Relaxed structures: Rb2PdCl3I

One point defect at a time was put into Rb2PdCl3I: Cl vacancy (site 1 of 2); Rb vacancy; Rb interstitial. The perfect cell has 28 atoms. Its lattice was held, and the atoms relaxed.

Rb2PdCl3I (Amm2), relaxed in r2SCAN:
{"group": "Amm2", "cell": {"a": 4.454, "b": 11.207, "c": 9.855}, "sites": [["Cl", "2b", 0.5, 0, 0.9864], ["Cl", "4e", 0.5, 0.2074, 0.747], ["I", "2b", 0.5, 0, 0.4817], ["Pd", "2b", 0.5, 0, 0.7454], ["Rb", "4d", 0, 0.2257, 0.0017]]}

A neutral Cl vacancy (site 1 of 2) in Rb2PdCl3I (Amm2), 28-atom cell, spin-polarized, relaxed in r2SCAN:
{"group": "Imm2", "cell": {"a": 11.207, "b": 17.818, "c": 9.855}, "sites": [["Cl", "2b", 0, 0.5, 0.0186], ["Cl", "4c", 0.2075, 0.5, 0.2578], ["Cl", "4c", 0.2081, 0, 0.2404], ["Cl", "4d", 0, 0.2476, 0.0093], ["Cl", "8e", 0.2074, 0.2507, 0.249], ["I", "2a", 0, 0, 0.5542], ["I", "2b", 0, 0.5, 0.5233], ["I", "4d", 0, 0.248, 0.5139], ["Pd", "2a", 0, 0, 0.2792], ["Pd", "2b", 0, 0.5, 0.2601], ["Pd", "4d", 0, 0.2494, 0.2501], ["Rb", "8e", 0.2296, 0.3786, 0.993], ["Rb", "8e", 0.2358, 0.1284, 0.9989]]}

A neutral Cl vacancy (site 1 of 2) in Rb2PdCl3I (Amm2), 28-atom cell, spin-polarized, relaxed in PBEsol:
{"group": "Imm2", "cell": {"a": 10.993, "b": 17.718, "c": 9.767}, "sites": [["Cl", "2b", 0, 0.5, 0.9804], ["Cl", "4c", 0.2087, 0, 0.7594], ["Cl", "4c", 0.2096, 0.5, 0.742], ["Cl", "4d", 0, 0.2476, 0.9896], ["Cl", "8e", 0.2091, 0.2506, 0.7507], ["I", "2a", 0, 0, 0.4522], ["I", "2b", 0, 0.5, 0.4771], ["I", "4d", 0, 0.2477, 0.4868], ["Pd", "2a", 0, 0, 0.7247], ["Pd", "2b", 0, 0.5, 0.74], ["Pd", "4d", 0, 0.2491, 0.7501], ["Rb", "8e", 0.2301, 0.3785, 0.0063], ["Rb", "8e", 0.2365, 0.1283, 0]]}

A neutral Rb vacancy in Rb2PdCl3I (Amm2), 28-atom cell, spin-polarized, relaxed in r2SCAN:
27
Lattice="0 0 9.8553 0 -11.2073 0 8.9088 -5.6037 4.9277" pbc="T T T"
Cl 2.198 -2.304 2.408
Pd 2.113 -11.205 2.47
Cl 2.151 -8.876 2.502
Rb 4.423 -8.126 4.925
Rb 0 -7.814 4.91
Rb 4.33 -3.08 4.881
I 1.784 -11.277 5.013
Cl 6.664 -5.56 5.047
Cl 2.359 -5.618 5.135
I 6.487 -11.246 5.164
Cl 6.711 -7.907 7.335
Cl 6.758 -14.48 7.43
Pd 6.796 -5.601 7.398
Cl 2.263 -7.964 7.45
Pd 2.361 -5.632 7.49
Cl 2.375 -3.316 7.495
Rb 4.579 -8.684 9.808
Rb 0 -8.608 9.822
Rb 0 -2.628 9.762
Rb 4.485 -13.73 9.853
I 7.125 -5.674 9.941
Cl 2.245 -11.164 9.975
Cl 6.55 -11.222 10.063
I 2.422 -5.642 10.091
Cl 6.646 -13.568 12.378
Pd 6.547 -11.236 12.418
Cl 6.533 -8.92 12.422

A neutral Rb vacancy in Rb2PdCl3I (Amm2), 28-atom cell, spin-polarized, relaxed in PBEsol:
27
Lattice="0 0 9.7673 0 -10.9928 0 8.8589 -5.4964 4.8836" pbc="T T T"
Pd 2.109 -10.987 2.433
Cl 2.195 -2.28 2.371
Cl 2.137 -8.683 2.473
Rb 4.296 -3.005 4.845
I 1.77 -11.065 4.948
Rb 4.387 -7.987 4.889
Rb 0 -7.677 4.881
Cl 6.607 -5.448 4.996
I 6.461 -11.031 5.113
Cl 2.341 -5.511 5.104
Cl 6.664 -7.776 7.254
Pd 6.75 -5.49 7.316
Cl 6.722 -14.18 7.356
Cl 2.249 -7.83 7.392
Pd 2.345 -5.526 7.428
Cl 2.365 -3.234 7.438
Rb 4.563 -8.501 9.729
Rb 0 -8.446 9.741
Rb 0 -2.574 9.682
Rb 4.471 -13.484 9.773
I 7.089 -5.569 9.831
Cl 2.252 -10.944 9.88
Cl 6.518 -11.007 9.987
I 2.398 -5.535 9.997
Cl 6.61 -13.326 12.275
Pd 6.514 -11.022 12.311
Cl 6.494 -8.731 12.322

A neutral Rb interstitial in Rb2PdCl3I (Amm2), 28-atom cell, relaxed in r2SCAN:
{"group": "Imm2", "cell": {"a": 11.207, "b": 17.818, "c": 9.855}, "sites": [["Cl", "4d", 0, 0.1238, 0.0119], ["Cl", "4d", 0, 0.3796, 0.0066], ["Cl", "8e", 0.2101, 0.3727, 0.2513], ["Cl", "8e", 0.2117, 0.1188, 0.2542], ["I", "4d", 0, 0.129, 0.5224], ["I", "4d", 0, 0.3672, 0.5156], ["Pd", "4d", 0, 0.1206, 0.2562], ["Pd", "4d", 0, 0.3746, 0.2511], ["Rb", "2b", 0, 0.5, 0.7709], ["Rb", "4c", 0.2165, 0, 0.9864], ["Rb", "4c", 0.2478, 0, 0.5205], ["Rb", "8e", 0.2212, 0.25, 0.997]]}

A neutral Rb interstitial in Rb2PdCl3I (Amm2), 28-atom cell, relaxed in PBEsol:
{"group": "Imm2", "cell": {"a": 10.993, "b": 17.718, "c": 9.767}, "sites": [["Cl", "4d", 0, 0.1234, 0.9873], ["Cl", "4d", 0, 0.3803, 0.9925], ["Cl", "8e", 0.2117, 0.3729, 0.7488], ["Cl", "8e", 0.2129, 0.1192, 0.746], ["I", "4d", 0, 0.1302, 0.4791], ["I", "4d", 0, 0.3674, 0.4854], ["Pd", "4d", 0, 0.1209, 0.7445], ["Pd", "4d", 0, 0.3751, 0.7495], ["Rb", "2b", 0, 0.5, 0.2299], ["Rb", "4c", 0.2173, 0, 0.0129], ["Rb", "4c", 0.2456, 0, 0.4786], ["Rb", "8e", 0.2213, 0.2501, 0.0023]]}
